Relaxed structures: I4/mmm VNi3(001) on I41md TaAs(001)

5 cells of VNi3(001) on 5 of TaAs(001), with [1-20] along [2-10]; the film is strained by −1.3% and −1.3% in the plane and +1.4% along its normal. The learned potential PET-MAD placed the film on the substrate, for up to three pairs of terminations. DFT then relaxed up to 6 Å on each side of the interface, with the rest of the substrate held and the rest of the film rigid, and the same atoms of each slab alone.

The interface (20 As, 60 Ni, 20 Ta and 20 V atoms), relaxed in r2SCAN+rVV10:
120
Lattice="3.4374 6.8749 0 -6.8749 3.4374 0 0 0 38.4" pbc="T T F"
As 0.003 1.709 7.082
As -3.434 5.146 7.082
As 0.003 5.146 7.082
As -3.434 8.584 7.082
As 0.003 8.584 7.082
Ta -5.15 3.426 8.04
Ta -1.712 3.426 8.04
Ta -5.15 6.864 8.04
Ta -1.712 6.864 8.04
Ta 1.725 6.864 8.04
As -6.871 3.435 10.044
As -3.433 3.435 10.044
As 0.004 3.435 10.044
As -3.433 6.873 10.044
As 0.004 6.873 10.044
Ta -1.715 1.717 11.027
Ta -5.152 5.155 11.027
Ta -1.715 5.155 11.027
Ta 1.722 5.155 11.027
Ta -1.715 8.592 11.027
As -5.135 3.443 12.979
As -1.735 3.429 12.979
As 1.715 3.433 12.961
As -1.716 6.874 12.956
As 1.727 6.877 12.961
Ta -0.034 5.157 13.901
Ta -3.399 8.591 13.9
Ta 0.002 1.717 13.958
Ta -3.442 5.182 13.952
Ta 0.01 8.566 13.952
As 1.721 5.157 15.752
As -1.682 1.757 15.935
As -5.188 5.12 15.934
As -1.737 5.19 15.917
As -1.696 8.562 15.916
Ta 0.042 3.526 16.77
Ta 0.071 6.844 16.754
Ta -3.504 6.908 16.755
Ta -3.475 10.225 16.769
Ta -3.435 3.438 16.914
Ni 1.719 5.162 18.568
V -0.775 5.506 18.84
V -2.662 8.255 18.84
V -1.359 0.81 18.857
Ni -3.124 5.719 18.935
V -5.516 6.079 18.863
Ni -0.315 8.04 18.934
Ni -1.141 3.139 18.978
Ni -5.735 3.749 18.978
V -3.438 3.443 19.392
Ni 0.38 4.13 20.64
Ni 3.056 6.196 20.639
Ni 0.68 6.509 20.626
Ni -4.117 7.253 20.627
Ni -0.001 1.725 20.729
Ni -1.719 6.881 20.709
Ni -2.374 2.012 20.83
Ni -2.005 4.512 20.831
Ni -4.502 4.875 20.831
Ni -1.434 9.249 20.83
Ni 1.372 2.792 22.532
Ni -3.438 3.443 22.537
V 1.718 5.162 22.495
Ni -0.652 5.513 22.528
Ni 2.064 7.533 22.532
Ni -2.786 8.249 22.528
V -1.004 3.102 22.566
V -5.872 3.785 22.566
V -3.093 5.879 22.562
V -0.345 7.883 22.561
Ni -0.001 1.725 24.341
Ni -2.407 2.069 24.341
Ni -4.813 2.412 24.341
Ni 0.343 4.131 24.341
Ni -2.063 4.475 24.341
Ni -4.469 4.819 24.341
Ni 3.093 6.194 24.341
Ni 0.687 6.537 24.341
Ni -1.719 6.881 24.341
Ni -4.125 7.225 24.341
V -1.376 0.694 26.143
V 1.374 2.756 26.143
Ni -1.032 3.1 26.143
V -3.438 3.444 26.143
Ni -5.844 3.787 26.143
Ni 1.718 5.162 26.143
V -0.688 5.506 26.143
Ni -3.094 5.85 26.143
Ni -0.344 7.912 26.143
V -2.75 8.256 26.143
Ni -0.001 1.725 27.922
Ni -2.407 2.068 27.921
Ni -4.813 2.412 27.922
Ni 0.343 4.131 27.921
Ni -2.063 4.475 27.922
Ni -4.469 4.818 27.921
Ni 3.093 6.193 27.921
Ni 0.687 6.537 27.922
Ni -1.719 6.881 27.921
Ni -4.125 7.225 27.922
Ni -1.375 0.694 29.727
Ni 1.375 2.756 29.727
V -1.03 3.1 29.736
Ni -3.438 3.444 29.727
V -5.843 3.788 29.736
V 1.72 5.163 29.736
Ni -0.688 5.506 29.727
V -3.093 5.85 29.736
V -0.343 7.913 29.736
Ni -2.75 8.256 29.727
Ni 0.002 1.724 31.412
Ni -2.405 2.068 31.413
Ni -4.81 2.411 31.412
Ni 0.345 4.131 31.413
Ni -2.06 4.474 31.412
Ni -4.467 4.818 31.413
Ni 3.095 6.193 31.413
Ni 0.689 6.536 31.412
Ni -1.717 6.881 31.413
Ni -4.123 7.224 31.412

The strained slab of I4/mmm VNi3(001) alone (60 Ni and 20 V atoms), relaxed in r2SCAN+rVV10:
80
Lattice="3.4374 6.8749 0 -6.8749 3.4374 0 0 0 25.6" pbc="T T F"
V -1.378 0.696 6.526
V 1.372 2.759 6.526
V -3.44 3.447 6.526
V -0.69 5.509 6.526
V -2.752 8.259 6.526
Ni -1.035 3.102 6.637
Ni -5.847 3.79 6.637
Ni 1.715 5.165 6.637
Ni -3.097 5.852 6.637
Ni -0.347 7.915 6.637
Ni -0.003 1.727 8.351
Ni -2.41 2.071 8.351
Ni -4.816 2.415 8.351
Ni 0.34 4.134 8.351
Ni -2.066 4.477 8.351
Ni -4.472 4.821 8.351
Ni 3.09 6.196 8.351
Ni 0.684 6.54 8.351
Ni -1.722 6.883 8.351
Ni -4.128 7.227 8.351
Ni -1.378 0.696 10.146
Ni 1.372 2.759 10.146
Ni -3.441 3.446 10.146
Ni -0.691 5.509 10.146
Ni -2.753 8.258 10.146
V -1.035 3.102 10.18
V -5.847 3.79 10.18
V 1.715 5.165 10.18
V -3.097 5.852 10.18
V -0.347 7.915 10.18
Ni -0.003 1.727 11.959
Ni -2.41 2.071 11.959
Ni -4.816 2.415 11.959
Ni 0.34 4.133 11.959
Ni -2.066 4.477 11.959
Ni -4.472 4.821 11.959
Ni 3.09 6.196 11.959
Ni 0.684 6.54 11.959
Ni -1.722 6.883 11.959
Ni -4.128 7.227 11.959
V -1.378 0.696 13.762
V 1.371 2.758 13.762
Ni -1.035 3.102 13.762
V -3.441 3.446 13.762
Ni -5.847 3.79 13.762
Ni 1.715 5.165 13.762
V -0.691 5.508 13.762
Ni -3.097 5.852 13.762
Ni -0.347 7.915 13.762
V -2.753 8.258 13.762
Ni -0.003 1.727 15.54
Ni -2.41 2.071 15.539
Ni -4.816 2.414 15.54
Ni 0.34 4.133 15.539
Ni -2.066 4.477 15.54
Ni -4.472 4.821 15.539
Ni 3.09 6.195 15.539
Ni 0.684 6.539 15.54
Ni -1.722 6.883 15.539
Ni -4.128 7.227 15.54
Ni -1.378 0.696 17.345
Ni 1.372 2.759 17.345
Ni -3.441 3.446 17.345
Ni -0.691 5.509 17.345
Ni -2.753 8.258 17.345
V -1.033 3.103 17.354
V -5.846 3.79 17.354
V 1.717 5.165 17.354
V -3.096 5.853 17.354
V -0.346 7.915 17.354
Ni -0.001 1.726 19.031
Ni -2.407 2.071 19.031
Ni -4.813 2.414 19.031
Ni 0.342 4.133 19.031
Ni -2.063 4.476 19.031
Ni -4.47 4.821 19.031
Ni 3.092 6.196 19.031
Ni 0.687 6.539 19.031
Ni -1.72 6.883 19.031
Ni -4.126 7.226 19.031

The interface (20 As, 60 Ni, 20 Ta and 20 V atoms), relaxed in r2SCAN+rVV10:
120
Lattice="3.4374 6.8749 0 -6.8749 3.4374 0 0 0 38.4" pbc="T T F"
As 0.003 1.709 7.075
As -3.434 5.146 7.075
As 0.003 5.146 7.075
As -3.434 8.584 7.075
As 0.003 8.584 7.075
Ta -5.15 3.426 8.033
Ta -1.712 3.426 8.033
Ta -5.15 6.864 8.033
Ta -1.712 6.864 8.033
Ta 1.725 6.864 8.033
As -6.871 3.435 10.038
As -3.433 3.435 10.038
As 0.004 3.435 10.038
As -3.433 6.873 10.038
As 0.004 6.873 10.038
Ta -1.715 1.717 11.02
Ta -5.152 5.155 11.02
Ta -1.715 5.155 11.02
Ta 1.722 5.155 11.02
Ta -1.715 8.592 11.02
As -5.151 3.437 12.972
As -1.719 3.44 12.966
As 1.713 3.436 12.961
As -1.709 6.878 12.96
As 1.729 6.874 12.963
Ta -3.408 1.714 13.938
Ta -0.016 1.722 13.942
Ta -3.439 5.167 13.922
Ta 0.004 5.16 13.913
Ta -3.431 8.587 13.922
As -1.737 5.118 15.864
As -5.185 5.19 15.872
As 1.738 5.22 15.867
As -1.677 8.584 15.859
As -1.71 1.723 15.98
Ta -3.499 3.499 16.847
Ta 0.073 3.523 16.845
Ta -0.076 6.817 16.84
Ta -3.432 6.897 16.795
Ta -3.352 10.259 16.853
Ni 2.394 4.939 18.639
Ni -2.349 5.524 18.648
Ni -1.987 8.045 18.617
Ni -4.841 5.87 18.671
Ni -5.126 3.525 18.93
Ni 0.027 5.232 18.889
Ni -0.682 0.475 19.038
Ni 0.416 7.679 19.012
Ni -0.36 2.809 19.058
Ni -2.698 3.146 19.056
Ni -1.083 6.631 20.542
V -3.408 6.962 20.455
Ni 1.14 3.858 20.562
Ni -3.744 4.628 20.581
Ni -3.082 9.29 20.565
V -4.12 2.155 20.689
V -1.33 4.232 20.694
V -6.15 4.882 20.709
V 1.382 6.261 20.677
Ni -1.7 1.803 20.784
Ni -5.132 3.521 22.432
Ni 2.436 4.878 22.423
Ni 0.028 5.246 22.428
Ni -2.381 5.612 22.424
Ni -4.762 5.937 22.426
Ni -2.06 7.987 22.422
Ni -0.655 0.406 22.454
Ni -0.294 2.85 22.455
Ni -2.736 3.205 22.454
Ni 0.341 7.638 22.453
Ni 0.713 1.462 24.237
V -1.693 1.806 24.237
Ni -4.099 2.15 24.237
V 1.057 3.869 24.237
Ni -1.349 4.212 24.237
V -3.756 4.556 24.237
Ni 1.4 6.275 24.237
V -1.006 6.619 24.237
Ni -3.412 6.962 24.237
V -3.068 9.368 24.237
Ni -0.662 0.431 26.04
Ni -0.318 2.837 26.04
Ni -2.724 3.181 26.04
Ni -5.131 3.525 26.04
Ni 2.432 4.9 26.04
Ni 0.025 5.244 26.04
Ni -2.381 5.587 26.04
Ni -4.787 5.931 26.04
Ni 0.369 7.65 26.04
Ni -2.037 7.993 26.04
V 0.713 1.463 27.82
Ni -1.691 1.808 27.83
V -4.1 2.15 27.82
Ni 1.059 3.87 27.83
V -1.35 4.213 27.82
Ni -3.754 4.557 27.83
V 1.4 6.275 27.82
Ni -1.004 6.62 27.83
V -3.412 6.963 27.82
Ni -3.066 9.37 27.83
Ni -0.66 0.432 29.636
Ni -0.316 2.837 29.635
Ni -2.723 3.182 29.636
Ni -5.129 3.525 29.635
Ni 2.434 4.9 29.635
Ni 0.027 5.244 29.636
Ni -2.379 5.587 29.635
Ni -4.785 5.932 29.636
Ni 0.371 7.649 29.635
Ni -2.035 7.994 29.636
Ni 0.716 1.464 31.37
V -1.689 1.808 31.43
Ni -4.096 2.151 31.37
V 1.061 3.87 31.43
Ni -1.347 4.214 31.37
V -3.752 4.558 31.43
Ni 1.403 6.276 31.37
V -1.002 6.62 31.43
Ni -3.409 6.964 31.37
V -3.064 9.37 31.43

The strained slab of I4/mmm VNi3(001) alone (60 Ni and 20 V atoms), relaxed in r2SCAN+rVV10:
80
Lattice="3.4374 6.8749 0 -6.8749 3.4374 0 0 0 25.6" pbc="T T F"
Ni -0.661 0.449 6.548
Ni -0.317 2.855 6.548
Ni -2.723 3.199 6.548
Ni -5.129 3.542 6.548
Ni 2.433 4.917 6.548
Ni 0.027 5.261 6.548
Ni -2.379 5.605 6.548
Ni -4.786 5.949 6.548
Ni 0.37 7.667 6.548
Ni -2.036 8.011 6.548
Ni -1.692 1.824 8.202
Ni 1.058 3.886 8.202
Ni -3.755 4.574 8.202
Ni -1.005 6.636 8.202
Ni -3.067 9.386 8.202
V 0.714 1.48 8.251
V -4.098 2.168 8.251
V -1.348 4.23 8.251
V 1.402 6.293 8.251
V -3.411 6.98 8.251
Ni -0.661 0.449 10.046
Ni -0.317 2.855 10.046
Ni -2.723 3.199 10.046
Ni -5.129 3.543 10.046
Ni 2.433 4.918 10.046
Ni 0.027 5.261 10.046
Ni -2.38 5.605 10.046
Ni -4.786 5.949 10.046
Ni 0.37 7.668 10.046
Ni -2.036 8.011 10.046
Ni 0.714 1.48 11.838
V -1.692 1.824 11.838
Ni -4.098 2.167 11.838
V 1.058 3.886 11.838
Ni -1.348 4.23 11.838
V -3.755 4.574 11.838
Ni 1.401 6.292 11.838
V -1.005 6.636 11.838
Ni -3.411 6.98 11.838
V -3.067 9.386 11.838
Ni -0.661 0.449 13.64
Ni -0.317 2.855 13.64
Ni -2.723 3.199 13.64
Ni -5.13 3.542 13.64
Ni 2.433 4.918 13.64
Ni 0.027 5.261 13.64
Ni -2.38 5.605 13.64
Ni -4.786 5.949 13.64
Ni 0.37 7.667 13.64
Ni -2.036 8.011 13.64
V 0.714 1.481 15.421
Ni -1.69 1.825 15.431
V -4.099 2.168 15.421
Ni 1.06 3.888 15.431
V -1.349 4.231 15.421
Ni -3.753 4.575 15.431
V 1.401 6.293 15.421
Ni -1.003 6.638 15.431
V -3.411 6.981 15.421
Ni -3.065 9.387 15.431
Ni -0.659 0.45 17.236
Ni -0.315 2.855 17.235
Ni -2.722 3.2 17.236
Ni -5.128 3.542 17.235
Ni 2.435 4.917 17.235
Ni 0.028 5.262 17.236
Ni -2.378 5.605 17.235
Ni -4.784 5.949 17.236
Ni 0.372 7.667 17.235
Ni -2.034 8.012 17.236
Ni 0.717 1.482 18.971
V -1.688 1.826 19.031
Ni -4.095 2.169 18.971
V 1.062 3.888 19.031
Ni -1.345 4.232 18.971
V -3.751 4.575 19.031
Ni 1.405 6.294 18.971
V -1.001 6.638 19.031
Ni -3.408 6.982 18.971
V -3.063 9.388 19.031
